Relaxed point defects in ThGe (P63/mmc)

Each is one defect in a periodic cell, named by the atoms that it adds and removes. Nearby atoms may have rearranged, and its site needn't be the most stable one. Unless it was free, the lattice is the bulk crystal's, which may come from another functional.

One Th vacancy (Ge72Th71), relaxed in r2SCAN:
143
Lattice="-8.5997 0 0 4.2998 -7.4475 0 0 0 63.9643" pbc="T T T"
Ge -4.301 -4.934 1.753
Ge -0.002 -4.934 1.753
Ge -6.451 -1.21 1.752
Ge -2.151 -1.21 1.753
Th -2.151 -6.174 3.508
Th 2.148 -6.172 3.51
Th -4.302 -2.45 3.51
Th -0.001 -2.45 3.51
Ge -4.302 -7.411 5.279
Ge -0.001 -7.411 5.279
Ge -6.451 -3.686 5.278
Ge -2.151 -3.684 5.275
Th -4.298 -4.926 7.025
Th -0.005 -4.926 7.025
Th -6.451 -1.198 7.029
Th -2.151 -1.206 7.036
Ge -2.151 -6.159 8.813
Ge 2.148 -6.159 8.797
Ge -4.3 -2.437 8.81
Ge -0.003 -2.437 8.81
Th -6.451 -3.695 10.529
Th -4.293 -7.385 10.563
Th -0.009 -7.385 10.563
Th -2.151 -3.692 10.583
Ge -6.451 -1.177 12.294
Ge -2.151 -1.188 12.327
Ge -4.313 -4.898 12.366
Ge 0.01 -4.898 12.366
Th -4.398 -2.395 13.966
Th 0.095 -2.395 13.966
Th 2.148 -6.133 14.066
Ge 2.148 -3.723 16.036
Ge -2.151 -1.545 16.042
Ge -4.216 -0.103 16.049
Ge -0.087 -0.103 16.049
Th -2.151 -6.418 17.875
Th 2.148 -6.261 17.95
Th -4.346 -2.518 18.009
Th 0.043 -2.518 18.009
Ge -4.238 -5.05 19.594
Ge -0.065 -5.05 19.594
Ge -6.451 -1.277 19.664
Ge -2.151 -1.301 19.713
Th -2.151 -3.791 21.438
Th 2.148 -3.806 21.444
Th -4.293 -0.055 21.457
Th -0.01 -0.055 21.457
Ge -2.151 -6.263 23.185
Ge 2.148 -6.257 23.181
Ge -4.311 -2.547 23.167
Ge 0.008 -2.547 23.167
Th -6.451 -1.3 24.95
Th -4.301 -5.02 24.954
Th -0.002 -5.02 24.954
Th -2.151 -1.301 24.953
Ge -2.151 -3.775 26.701
Ge 2.148 -3.775 26.704
Ge -4.301 -0.053 26.698
Ge -0.002 -0.053 26.698
Th -2.151 -6.256 28.467
Th 2.148 -6.256 28.465
Th -4.301 -2.531 28.466
Th -0.002 -2.531 28.466
Ge -4.301 -5.011 30.222
Ge -0.001 -5.011 30.222
Ge -6.451 -1.287 30.223
Ge -2.151 -1.287 30.223
Th -2.151 -3.766 31.983
Th 2.148 -3.766 31.983
Th -4.302 -0.042 31.983
Th -0.001 -0.042 31.983
Ge -2.151 -6.245 33.744
Ge 2.148 -6.245 33.745
Ge -4.301 -2.522 33.744
Ge -0.002 -2.522 33.744
Th -4.301 -5.001 35.501
Th -0.002 -5.001 35.501
Th -6.451 -1.277 35.501
Th -2.151 -1.277 35.5
Ge -2.151 -3.756 37.268
Ge 2.148 -3.757 37.268
Ge -4.301 -0.033 37.268
Ge -0.002 -0.033 37.268
Th -2.151 -6.236 39.016
Th 2.148 -6.236 39.016
Th -4.301 -2.512 39.016
Th -0.002 -2.512 39.016
Ge -4.301 -4.991 40.796
Ge -0.002 -4.991 40.796
Ge -6.451 -1.268 40.796
Ge -2.151 -1.268 40.797
Th -2.151 -3.747 42.53
Th 2.148 -3.747 42.531
Th -4.301 -0.023 42.53
Th -0.002 -0.023 42.53
Ge -2.151 -6.226 44.335
Ge 2.148 -6.226 44.335
Ge -4.301 -2.502 44.335
Ge -0.002 -2.502 44.335
Th -4.301 -4.983 46.067
Th -0.002 -4.983 46.067
Th -6.451 -1.259 46.066
Th -2.151 -1.259 46.066
Ge -2.151 -3.732 47.97
Ge 2.148 -3.732 47.97
Ge -4.302 -0.008 47.97
Ge -0.001 -0.008 47.97
Th -4.301 -4.963 49.872
Th -0.002 -4.963 49.872
Th -6.451 -1.239 49.872
Th -2.151 -1.239 49.872
Ge -2.151 -6.202 51.604
Ge 2.148 -6.202 51.604
Ge -4.301 -2.478 51.604
Ge -0.002 -2.478 51.604
Th -4.301 -7.439 53.408
Th -0.002 -7.439 53.408
Th -6.451 -3.716 53.407
Th -2.151 -3.716 53.408
Ge -4.301 -4.954 55.142
Ge -0.001 -4.954 55.142
Ge -6.451 -1.23 55.142
Ge -2.151 -1.23 55.142
Th -2.151 -6.192 56.922
Th 2.148 -6.192 56.922
Th -4.301 -2.468 56.922
Th -0.002 -2.468 56.922
Ge -4.301 -7.43 58.67
Ge -0.002 -7.43 58.67
Ge -6.451 -3.706 58.67
Ge -2.151 -3.706 58.67
Th -4.301 -4.944 60.438
Th -0.002 -4.944 60.438
Th -6.451 -1.22 60.437
Th -2.151 -1.22 60.437
Ge -2.151 -6.182 62.194
Ge 2.148 -6.182 62.194
Ge -4.301 -2.458 62.194
Ge -0.002 -2.458 62.194
Th -4.302 -7.42 63.956
Th -0.001 -7.42 63.956
Th -6.451 -3.697 63.955
Th -2.151 -3.696 63.955

One Ge vacancy (Ge71Th72), relaxed in r2SCAN:
143
Lattice="-8.5997 0 0 4.2998 -7.4475 0 0 0 63.9643" pbc="T T T"
Th -2.15 -3.724 0.039
Th 2.15 -3.724 0.039
Th -4.3 0 0.039
Th 0 0 0.039
Ge -4.3 -4.965 1.804
Ge 0 -4.965 1.804
Ge -6.45 -1.241 1.804
Ge -2.15 -1.241 1.804
Th -2.15 -6.207 3.564
Th 2.15 -6.207 3.564
Th -4.3 -2.483 3.564
Th 0 -2.482 3.564
Ge -2.15 -3.724 5.334
Ge 2.15 -3.724 5.334
Ge -4.3 0 5.334
Ge 0 0 5.334
Th -4.3 -4.966 7.083
Th 0 -4.965 7.086
Th -6.45 -1.241 7.083
Th -2.149 -1.241 7.083
Ge -2.15 -6.206 8.866
Ge 2.15 -6.206 8.866
Ge -4.3 -2.483 8.867
Ge 0 -2.482 8.866
Th -6.443 -3.72 10.585
Th -2.156 -3.72 10.585
Th -4.3 -0.007 10.585
Th 0 0 10.601
Ge -4.3 -4.972 12.413
Ge 0 -4.965 12.404
Ge -6.456 -1.238 12.413
Ge -2.144 -1.238 12.413
Th -2.114 -6.186 14.083
Th 2.114 -6.186 14.083
Th -4.3 -2.483 14.12
Th 0 -2.524 14.083
Ge 0 -7.412 15.991
Ge -2.119 -3.741 15.991
Ge 2.119 -3.741 15.991
Th -2.114 -6.186 17.9
Th 2.114 -6.186 17.9
Th -4.3 -2.483 17.862
Th 0 -2.524 17.9
Ge -4.3 -4.972 19.57
Ge 0 -4.965 19.578
Ge -6.456 -1.238 19.57
Ge -2.144 -1.238 19.57
Th -6.443 -3.72 21.397
Th -2.156 -3.72 21.397
Th -4.3 -0.007 21.397
Th 0 0 21.381
Ge -2.15 -6.206 23.116
Ge 2.15 -6.206 23.116
Ge -4.3 -2.483 23.115
Ge 0 -2.482 23.116
Th -4.3 -4.966 24.899
Th 0 -4.965 24.896
Th -6.45 -1.241 24.899
Th -2.149 -1.241 24.899
Ge -2.15 -3.724 26.648
Ge 2.15 -3.724 26.648
Ge -4.3 0 26.648
Ge 0 0 26.648
Th -2.15 -6.207 28.418
Th 2.15 -6.207 28.418
Th -4.3 -2.483 28.418
Th 0 -2.482 28.418
Ge -4.3 -4.965 30.179
Ge 0 -4.965 30.178
Ge -6.45 -1.241 30.179
Ge -2.15 -1.241 30.179
Th -2.15 -3.724 31.943
Th 2.15 -3.724 31.943
Th -4.3 0 31.943
Th 0 0 31.944
Ge -2.15 -6.206 33.709
Ge 2.15 -6.206 33.709
Ge -4.3 -2.483 33.709
Ge 0 -2.482 33.709
Th -4.3 -4.965 35.469
Th 0 -4.965 35.47
Th -6.45 -1.241 35.469
Th -2.15 -1.241 35.469
Ge -2.15 -3.724 37.242
Ge 2.15 -3.724 37.242
Ge -4.3 0 37.242
Ge 0 0 37.242
Th -2.15 -6.206 38.994
Th 2.15 -6.206 38.994
Th -4.3 -2.483 38.994
Th 0 -2.482 38.994
Ge -4.3 -4.965 40.779
Ge 0 -4.965 40.779
Ge -6.45 -1.241 40.779
Ge -2.15 -1.241 40.779
Th -2.15 -3.724 42.518
Th 2.15 -3.724 42.518
Th -4.3 0 42.518
Th 0 0 42.519
Ge -2.15 -6.206 44.328
Ge 2.15 -6.206 44.328
Ge -4.3 -2.483 44.328
Ge 0 -2.482 44.328
Th -4.3 -4.965 46.064
Th 0 -4.965 46.064
Th -6.45 -1.241 46.064
Th -2.15 -1.241 46.064
Ge -2.15 -3.724 47.973
Ge 2.15 -3.724 47.973
Ge -4.3 0 47.973
Ge 0 0 47.973
Th -4.3 -4.965 49.882
Th 0 -4.965 49.882
Th -6.45 -1.241 49.882
Th -2.15 -1.241 49.882
Ge -2.15 -6.206 51.619
Ge 2.15 -6.206 51.619
Ge -4.3 -2.483 51.619
Ge 0 -2.482 51.619
Th -2.15 -3.724 53.428
Th 2.15 -3.724 53.428
Th -4.3 0 53.428
Th 0 0 53.428
Ge -4.3 -4.965 55.167
Ge 0 -4.965 55.167
Ge -6.45 -1.241 55.167
Ge -2.15 -1.241 55.167
Th -2.15 -6.206 56.952
Th 2.15 -6.206 56.952
Th -4.3 -2.483 56.952
Th 0 -2.482 56.952
Ge -2.15 -3.724 58.705
Ge 2.15 -3.724 58.705
Ge -4.3 0 58.705
Ge 0 0 58.705
Th -4.3 -4.965 60.477
Th 0 -4.965 60.477
Th -6.45 -1.241 60.477
Th -2.15 -1.241 60.477
Ge -2.15 -6.206 62.238
Ge 2.15 -6.206 62.238
Ge -4.3 -2.483 62.238
Ge 0 -2.482 62.238
